Relaxed structures from a DFT study of the aqueous cleavage of the Si-H bond of SiH2(SiH3)-H (a cluster model of silicon) by water; 3 further explicit waters

They can include metastable forms and fragments. Learned potentials proposed many of the starting structures.

The reactants' complex (14 H, 4 O and 2 Si atoms, singlet), relaxed in B3LYP-D4 in a continuum of water:
20
pbc="F F F"
Si -1.923 -0.709 -0.487
Si -0.88 -1.201 -2.532
H -1.809 -0.934 -3.663
O 2.144 -0.743 0.341
O 0.89 -0.261 2.743
O -0.132 2.098 1.756
O 1.286 1.708 -0.558
H -1.064 -1.116 0.652
H -2.2 0.748 -0.38
H -3.214 -1.441 -0.389
H -0.48 -2.632 -2.578
H 0.335 -0.364 -2.714
H 1.599 0.791 -0.354
H 1.713 -0.667 1.229
H 0.487 0.605 2.482
H 1.507 -0.049 3.459
H 0.299 2.022 0.868
H -1.083 2.033 1.58
H 0.789 1.629 -1.386
H 1.737 -1.518 -0.073

The products' complex (14 H, 4 O and 2 Si atoms, singlet), relaxed in B3LYP-D4 in a continuum of water:
20
pbc="F F F"
Si 0.144 1.751 1.105
Si -1.233 -0.087 1.622
H 2.702 -1.71 1.975
O 0.873 0.157 -2.542
O 0.978 -1.879 -0.714
O -1.85 0.184 -2.122
O -1.359 -1.116 0.319
H 0.26 2.659 2.279
H 1.508 1.297 0.725
H -0.424 2.522 -0.033
H -2.615 0.362 1.923
H -0.702 -0.807 2.812
H -0.103 0.281 -2.441
H 1.268 0.981 -2.219
H 1.678 -1.73 -0.059
H 2.352 -1.033 1.968
H -2.239 1.053 -1.938
H -1.817 -0.269 -1.25
H -0.493 -1.474 -0.038
H 1.071 -1.142 -1.37

An intermediate (14 H, 4 O and 2 Si atoms, singlet), relaxed in B3LYP-D4 in a continuum of water:
20
pbc="F F F"
Si 0.819 1.372 1.308
Si 1.853 1.01 -0.773
H 1.445 1.799 -1.978
O -2.355 -1.478 0.64
O 0.495 -0.319 -1.267
O -0.035 -2.315 0.316
O -2.036 0.251 -1.115
H -0.419 0.619 1.664
H 1.808 1.092 2.393
H 0.48 2.821 1.433
H 2.886 -0.059 -0.941
H 2.924 2.082 -0.34
H -1.37 -1.891 0.601
H -2.474 -1.08 1.52
H 0.674 -0.674 -2.153
H -1.031 0.113 -1.228
H 0.528 -2.269 1.104
H -2.152 1.165 -0.81
H -2.31 -0.682 -0.075
H 0.27 -1.559 -0.297
